Crystal record: Zr2Ga3 (Cmcm)

This crystal was built from Hf2B3 (Cmcm; itself a constructed crystal) by replacing B by Ga, then replacing Hf by Zr.

How was it computed?
GPAW relaxed the cell in PBEsol, with GPAW's PBE PAW data sets, plane waves to 550 eV, Gaussian smearing of 0.1 eV. A copy was also relaxed with the machine-learned potential SevenNet-0.

Computing times, on virtual CPUs of a shared AMD EPYC server
Method | k-points | One run
PBEsol (GPAW) | 7×9×9 | 5.8 min on 8 CPUs
r2SCAN (VASP) | 7×9×9 | not given
SevenNet-0 | n/a | under 1 s on 1 CPU
One run is the wall time to compute the 10-atom cell from scratch, at fixed geometry with those k-points, plus any analysis of its bands, orbitals and charges, which differs between methods.

The density of states is a broadened average over interpolated bands, and can be 20% or more from the value at the Fermi level itself.

Where are the atoms?
The crystal is orthorhombic (Cmcm). Its primitive cell in extended XYZ format, in Å:
10
Lattice="0 -4.0254 0 0 0 -3.5965 12.406 0 -1.7982" pbc="T T T"
Ga 9.421 -3.019 -3.596
Ga 2.985 -1.006 -1.798
Ga 11.788 -3.019 -3.596
Ga 0.618 -1.006 -1.798
Ga 4.412 -3.019 -1.798
Ga 7.994 -1.006 -3.596
Zr 1.805 -3.019 -3.596
Zr 10.601 -1.006 -1.798
Zr 7.189 -3.019 -1.798
Zr 5.217 -1.006 -3.596

What is known of its stability?
At 0 K, SevenNet-0 finds a vibration that is very soft or unstable.

What does the calculation predict?
Formation energy (eV/atom): PBEsol gives −0.590, SevenNet-0 gives −0.531
Volume per atom (Å³): PBEsol gives 17.96, SevenNet-0 gives 18.76
Density of states at E_F (states/eV per atom): PBEsol gives 0.43

It has no band gap in PBEsol, and the states at the Fermi level are mainly Zr d.